Relaxed structures from a DFT study of these cases:
- Ge on Nb's site in NbSi2 (P6222)
- Ge on Si's site in NbSi2 (P6222)

They can include metastable forms and reference structures, such as a clean host or a free molecule. Learned potentials proposed many of the starting structures, and made any amorphous part.

A periodic cell (GeNb80Si162), relaxed in r2SCAN:
243
Lattice="14.3803 0 0 -7.1902 12.4537 0 0 0 19.755" pbc="T T T"
Si 1.3 0.614 1.047
Si 10.709 0.648 1.097
Si 5.95 0.664 1.096
Nb 3.633 2.093 1.096
Nb 8.378 2.067 1.099
Ge -0.664 2.384 1.097
Si 10.804 3.439 1.066
Si 6.067 3.494 1.099
Si 1.492 3.629 1.097
Si 8.351 4.8 1.093
Si 3.632 4.864 1.097
Si -1.215 4.97 1.148
Nb 6.015 6.24 1.097
Nb 10.801 6.195 1.101
Nb 1.232 6.251 1.099
Si 8.45 7.646 1.097
Si -1.125 7.655 1.094
Si 3.663 7.659 1.096
Si -3.654 8.961 1.097
Si 1.153 8.972 1.099
Si 5.936 8.983 1.102
Nb -1.198 10.378 1.097
Nb 3.583 10.373 1.096
Nb 8.369 10.407 1.094
Si -3.52 11.803 1.101
Si 1.263 11.799 1.097
Si 5.984 11.789 1.129
Nb 2.382 0.015 3.297
Si 4.8 1.317 3.3
Si 9.582 1.304 3.3
Si 12.007 2.706 3.302
Si 2.437 2.826 3.316
Si 7.199 2.826 3.299
Nb 0.029 4.12 3.279
Nb 9.611 4.124 3.283
Nb 4.815 4.156 3.301
Si -2.385 5.442 3.311
Si 2.419 5.468 3.294
Si 7.208 5.46 3.293
Si 0.004 6.988 3.295
Si 4.806 6.987 3.297
Si 9.591 6.977 3.294
Nb -2.396 8.298 3.289
Nb 2.4 8.3 3.294
Nb 7.196 8.299 3.293
Si -4.794 9.624 3.291
Si -0.002 9.62 3.295
Si 4.794 9.62 3.298
Si -2.4 11.138 3.297
Si 2.39 11.131 3.293
Si 7.179 11.128 3.3
Nb -0.007 12.444 3.296
Nb 4.775 12.443 3.338
Si -0.06 1.316 3.356
Si 13.216 0.646 5.53
Si 3.651 0.659 5.491
Si 8.437 0.653 5.492
Nb 1.204 2.075 5.497
Nb 5.996 2.074 5.493
Nb 10.773 2.069 5.51
Si -1.257 3.486 5.486
Si 3.553 3.497 5.496
Si 8.341 3.487 5.488
Si 1.26 4.805 5.483
Si 6.06 4.81 5.493
Si 10.846 4.792 5.493
Nb -1.197 6.221 5.488
Nb 3.599 6.227 5.49
Nb 8.4 6.22 5.487
Si -3.646 7.642 5.486
Si 1.145 7.64 5.49
Si 5.941 7.642 5.489
Si -1.143 8.956 5.487
Si 3.652 8.958 5.492
Si 8.448 8.955 5.489
Nb -3.601 10.381 5.486
Nb 1.194 10.372 5.49
Nb 5.994 10.373 5.498
Si -6.055 11.8 5.495
Si -1.258 11.792 5.494
Si 3.526 11.786 5.5
Si 1.141 0.657 7.688
Si 5.932 0.656 7.686
Si 10.723 0.652 7.692
Nb -1.198 2.076 7.695
Nb 3.596 2.075 7.685
Nb 8.387 2.073 7.687
Si 1.259 3.493 7.685
Si 6.052 3.492 7.685
Si 10.847 3.491 7.692
Si -1.252 4.805 7.681
Si 3.538 4.81 7.686
Si 8.333 4.807 7.683
Nb -3.593 6.225 7.679
Nb 1.198 6.223 7.682
Nb 5.993 6.225 7.685
Si -1.141 7.641 7.682
Si 3.653 7.64 7.685
Si 8.446 7.638 7.684
Si -3.651 8.961 7.683
Si 1.14 8.958 7.685
Si 5.935 8.954 7.686
Nb -1.199 10.374 7.684
Nb 3.594 10.373 7.688
Nb 8.388 10.373 7.683
Si -3.538 11.794 7.684
Si 1.254 11.792 7.685
Si 6.049 11.789 7.694
Si 0.002 1.315 9.88
Si 4.793 1.316 9.879
Si 9.585 1.316 9.879
Si 2.397 2.833 9.878
Si 7.189 2.833 9.879
Si 11.983 2.834 9.881
Nb 0.001 4.151 9.877
Nb 4.794 4.15 9.878
Nb 9.586 4.151 9.878
Si -2.395 5.469 9.875
Si 2.397 5.468 9.878
Si 7.191 5.467 9.877
Si 0 6.984 9.876
Si 4.794 6.984 9.878
Si 9.589 6.984 9.876
Nb -2.397 8.302 9.877
Nb 2.397 8.301 9.878
Nb 7.192 8.301 9.879
Si -4.793 9.618 9.878
Si -0.001 9.618 9.877
Si 4.794 9.617 9.879
Si -2.398 11.135 9.878
Si 2.395 11.134 9.879
Si 7.193 11.133 9.881
Nb -4.793 12.452 9.879
Nb -0.002 12.452 9.879
Nb 4.793 12.451 9.88
Si 3.652 0.659 12.074
Si 8.443 0.658 12.071
Si 13.24 0.658 12.069
Nb 1.198 2.077 12.073
Nb 5.99 2.076 12.072
Nb 10.783 2.077 12.07
Si -1.257 3.496 12.07
Si 3.537 3.493 12.072
Si 8.329 3.495 12.071
Si 1.255 4.811 12.072
Si 6.049 4.811 12.072
Si 10.842 4.814 12.069
Nb -1.199 6.228 12.071
Nb 3.595 6.228 12.072
Nb 8.388 6.229 12.071
Si -3.654 7.645 12.072
Si 1.139 7.644 12.071
Si 5.934 7.645 12.073
Si -1.142 8.961 12.072
Si 3.652 8.961 12.071
Si 8.446 8.963 12.074
Nb -3.596 10.379 12.073
Nb 1.196 10.377 12.071
Nb 5.991 10.378 12.072
Si -6.048 11.796 12.075
Si -1.258 11.796 12.073
Si 3.535 11.794 12.071
Si 1.138 0.664 14.269
Si 5.931 0.659 14.265
Si 10.72 0.658 14.258
Nb -1.198 2.076 14.255
Nb 3.592 2.078 14.268
Nb 8.384 2.077 14.262
Si 1.258 3.495 14.265
Si 6.047 3.495 14.265
Si 10.837 3.495 14.256
Si -1.258 4.811 14.262
Si 3.538 4.81 14.264
Si 8.325 4.814 14.263
Nb 1.198 6.228 14.265
Nb 5.991 6.229 14.265
Nb 10.781 6.229 14.267
Si -1.142 7.644 14.266
Si 3.654 7.647 14.265
Si 8.442 7.647 14.266
Si -3.652 8.963 14.267
Si 1.138 8.96 14.264
Si 5.933 8.964 14.267
Nb -5.992 10.381 14.271
Nb -1.202 10.379 14.266
Nb 3.592 10.379 14.263
Si -3.54 11.796 14.268
Si 1.252 11.795 14.265
Si 6.05 11.799 14.258
Si 9.573 1.312 16.45
Si 11.961 2.82 16.42
Nb 4.781 12.446 16.44
Nb 2.393 0.004 16.462
Nb 7.183 0 16.46
Si -0.006 1.319 16.464
Si 4.793 1.323 16.46
Si 2.394 2.84 16.467
Si 7.188 2.835 16.458
Nb 0.003 4.156 16.453
Nb 4.796 4.155 16.46
Nb 9.583 4.156 16.452
Si -2.396 5.461 16.455
Si 2.408 5.479 16.454
Si 7.192 5.475 16.461
Si -0.001 6.983 16.459
Si 4.799 6.995 16.457
Si 9.582 6.99 16.461
Nb -2.397 8.296 16.464
Nb 2.397 8.307 16.457
Nb 7.19 8.316 16.463
Si -4.791 9.626 16.464
Si -0.003 9.62 16.456
Si 4.794 9.631 16.462
Si -2.403 11.137 16.463
Si 2.387 11.131 16.458
Si 7.176 11.148 16.457
Si 13.141 0.743 18.647
Nb 10.767 2.065 18.612
Si -1.287 3.441 18.594
Si 1.27 4.849 18.634
Nb 3.61 6.243 18.649
Si -6.066 11.819 18.639
Si 3.524 11.798 18.65
Si 3.657 0.661 18.655
Si 8.438 0.655 18.657
Nb 1.185 2.116 18.671
Nb 5.991 2.079 18.656
Si 3.548 3.512 18.656
Si 8.331 3.493 18.652
Si 6.057 4.819 18.653
Si 10.829 4.804 18.65
Nb -1.193 6.207 18.653
Nb 8.389 6.234 18.657
Si -3.649 7.641 18.659
Si 1.144 7.649 18.65
Si 5.936 7.664 18.657
Si -1.141 8.957 18.653
Si 3.65 8.973 18.651
Si 8.441 8.969 18.656
Nb -3.598 10.381 18.661
Nb 1.187 10.377 18.654
Nb 5.98 10.413 18.667
Si -1.257 11.793 18.655

A periodic cell (GeNb81Si161), relaxed in r2SCAN:
243
Lattice="14.3803 0 0 -7.1902 12.4537 0 0 0 19.755" pbc="T T T"
Si 1.141 0.656 1.097
Si 5.94 0.655 1.092
Si 10.729 0.659 1.097
Nb -1.197 2.077 1.097
Nb 3.606 2.071 1.079
Nb 8.389 2.076 1.097
Si 1.235 3.509 1.068
Si 6.05 3.493 1.097
Si 10.842 3.492 1.097
Si -1.261 4.812 1.096
Si 3.539 4.811 1.098
Si 8.332 4.81 1.097
Nb 1.196 6.228 1.094
Nb 5.992 6.227 1.098
Nb 10.783 6.227 1.096
Si -1.142 7.645 1.095
Si 3.653 7.645 1.097
Si 8.446 7.643 1.097
Si -3.652 8.96 1.096
Si 1.141 8.961 1.097
Si 5.935 8.961 1.097
Nb -5.992 10.377 1.097
Nb -1.197 10.377 1.096
Nb 3.596 10.379 1.097
Si -3.536 11.794 1.094
Si 1.257 11.795 1.096
Si 6.049 11.795 1.097
Si -0.017 1.303 3.301
Si 4.81 1.303 3.284
Si 9.587 1.317 3.292
Ge 2.397 2.815 3.292
Si 7.191 2.835 3.293
Si 11.982 2.835 3.292
Nb -0.012 4.161 3.291
Nb 4.805 4.161 3.294
Nb 9.587 4.151 3.292
Si -2.399 5.47 3.292
Si 2.397 5.505 3.292
Si 7.193 5.47 3.293
Si -0.002 6.987 3.292
Si 4.795 6.987 3.293
Si 9.587 6.984 3.292
Nb -2.397 8.303 3.292
Nb 2.397 8.306 3.292
Nb 7.19 8.303 3.293
Si -4.793 9.616 3.292
Si 0 9.621 3.292
Si 4.793 9.621 3.293
Si -2.396 11.131 3.292
Si 2.397 11.135 3.292
Si 7.189 11.131 3.293
Nb -4.793 12.438 3.292
Nb 0.002 12.451 3.292
Nb 4.792 12.451 3.293
Si 3.653 0.656 5.488
Si 8.445 0.659 5.488
Si 13.233 0.655 5.493
Nb 1.187 2.071 5.506
Nb 5.991 2.077 5.488
Nb 10.784 2.076 5.488
Si -1.257 3.493 5.488
Si 3.558 3.509 5.517
Si 8.332 3.492 5.488
Si 1.255 4.811 5.487
Si 6.055 4.812 5.489
Si 10.842 4.81 5.488
Nb -1.199 6.227 5.487
Nb 3.597 6.228 5.491
Nb 8.391 6.227 5.489
Si -3.652 7.643 5.488
Si 1.14 7.645 5.488
Si 5.936 7.645 5.49
Si -1.141 8.961 5.488
Si 3.653 8.961 5.488
Si 8.446 8.96 5.489
Nb -3.595 10.377 5.488
Nb 1.198 10.379 5.488
Nb 5.991 10.377 5.489
Si -6.051 11.794 5.491
Si -1.256 11.795 5.488
Si 3.536 11.795 5.489
Si 1.139 0.654 7.688
Si 5.934 0.659 7.683
Si 10.727 0.659 7.684
Nb -1.198 2.076 7.684
Nb 3.595 2.074 7.686
Nb 8.389 2.076 7.683
Si 1.255 3.495 7.686
Si 6.051 3.493 7.685
Si 10.843 3.493 7.683
Si -1.256 4.811 7.683
Si 3.539 4.816 7.691
Si 8.332 4.81 7.683
Nb -3.595 6.227 7.683
Nb 1.199 6.228 7.683
Nb 5.993 6.228 7.684
Si -1.141 7.644 7.683
Si 3.653 7.646 7.684
Si 8.446 7.643 7.684
Si -3.653 8.961 7.683
Si 1.141 8.962 7.683
Si 5.935 8.961 7.684
Nb -1.198 10.378 7.683
Nb 3.595 10.378 7.683
Nb 8.388 10.376 7.684
Si -3.538 11.794 7.683
Si 1.256 11.795 7.683
Si 6.048 11.793 7.685
Nb 2.397 0 9.879
Nb 7.19 0 9.878
Nb 11.983 0 9.879
Si -0.001 1.317 9.879
Si 4.794 1.317 9.879
Si 9.587 1.317 9.878
Si 2.396 2.834 9.879
Si 7.191 2.833 9.878
Si 11.983 2.834 9.879
Nb -0.001 4.152 9.879
Nb 4.794 4.151 9.879
Nb 9.587 4.151 9.878
Si -2.397 5.469 9.878
Si 2.395 5.47 9.881
Si 7.191 5.468 9.878
Si -0.001 6.986 9.878
Si 4.794 6.986 9.879
Si 9.587 6.985 9.878
Nb -2.397 8.302 9.878
Nb 2.397 8.303 9.878
Nb 7.19 8.302 9.878
Si -4.793 9.619 9.878
Si 0 9.62 9.878
Si 4.793 9.62 9.879
Si -2.397 11.136 9.878
Si 2.397 11.136 9.878
Si 7.19 11.136 9.879
Si 3.653 0.659 12.073
Si 8.446 0.659 12.073
Si 13.239 0.658 12.073
Nb 1.198 2.076 12.073
Nb 5.992 2.076 12.073
Nb 10.785 2.076 12.073
Si -1.256 3.493 12.073
Si 3.538 3.493 12.073
Si 8.331 3.493 12.073
Si 1.255 4.81 12.073
Si 6.05 4.81 12.073
Si 10.843 4.81 12.073
Nb -1.198 6.227 12.073
Nb 3.595 6.227 12.073
Nb 8.389 6.227 12.073
Si -3.653 7.644 12.072
Si 1.141 7.644 12.073
Si 5.934 7.644 12.073
Si -1.141 8.961 12.072
Si 3.652 8.961 12.073
Si 8.446 8.961 12.073
Nb -3.595 10.378 12.073
Nb 1.198 10.378 12.073
Nb 5.992 10.378 12.073
Si -6.049 11.795 12.073
Si -1.256 11.795 12.072
Si 3.537 11.795 12.073
Si 1.141 0.659 14.267
Si 5.935 0.658 14.267
Si 10.728 0.659 14.267
Nb -1.198 2.076 14.267
Nb 3.595 2.076 14.267
Nb 8.389 2.076 14.267
Si 1.256 3.493 14.267
Si 6.05 3.493 14.267
Si 10.843 3.493 14.267
Si -1.256 4.81 14.267
Si 3.538 4.81 14.267
Si 8.331 4.81 14.267
Nb -3.595 6.227 14.267
Nb 1.198 6.227 14.267
Nb 5.992 6.227 14.267
Si -1.141 7.644 14.267
Si 3.653 7.644 14.267
Si 8.446 7.644 14.268
Si -3.653 8.961 14.267
Si 1.141 8.961 14.267
Si 5.934 8.961 14.268
Nb -5.992 10.378 14.267
Nb -1.198 10.378 14.267
Nb 3.595 10.378 14.267
Si -3.538 11.795 14.267
Si 1.256 11.795 14.267
Si 6.049 11.795 14.268
Nb 2.396 0 16.461
Nb 7.191 0 16.461
Nb 11.984 0 16.462
Si -0.001 1.317 16.461
Si 4.794 1.317 16.461
Si 9.587 1.317 16.462
Si 2.397 2.834 16.461
Si 7.191 2.834 16.461
Si 11.983 2.833 16.462
Nb -0.001 4.151 16.461
Nb 4.794 4.152 16.461
Nb 9.587 4.151 16.462
Si -2.397 5.468 16.462
Si 2.398 5.47 16.459
Si 7.19 5.469 16.462
Si 0 6.986 16.461
Si 4.794 6.986 16.462
Si 9.587 6.985 16.462
Nb -2.397 8.302 16.462
Nb 2.397 8.303 16.462
Nb 7.19 8.302 16.462
Si -4.794 9.619 16.462
Si 0 9.62 16.461
Si 4.794 9.62 16.462
Si -2.397 11.136 16.461
Si 2.397 11.136 16.462
Si 7.19 11.136 16.462
Si 1.255 4.816 18.649
Si 3.654 0.654 18.652
Si 8.447 0.659 18.656
Si 13.24 0.659 18.657
Nb 1.199 2.074 18.654
Nb 5.991 2.076 18.656
Nb 10.785 2.076 18.657
Si -1.257 3.493 18.655
Si 3.538 3.495 18.654
Si 8.331 3.493 18.657
Si 6.049 4.811 18.657
Si 10.842 4.81 18.656
Nb -1.199 6.228 18.656
Nb 3.595 6.228 18.657
Nb 8.389 6.227 18.657
Si -3.653 7.643 18.656
Si 1.14 7.646 18.656
Si 5.934 7.644 18.657
Si -1.141 8.961 18.656
Si 3.652 8.962 18.657
Si 8.446 8.961 18.657
Nb -3.594 10.376 18.656
Nb 1.198 10.378 18.657
Nb 5.992 10.378 18.657
Si -6.049 11.794 18.657
Si -1.255 11.793 18.655
Si 3.538 11.795 18.657
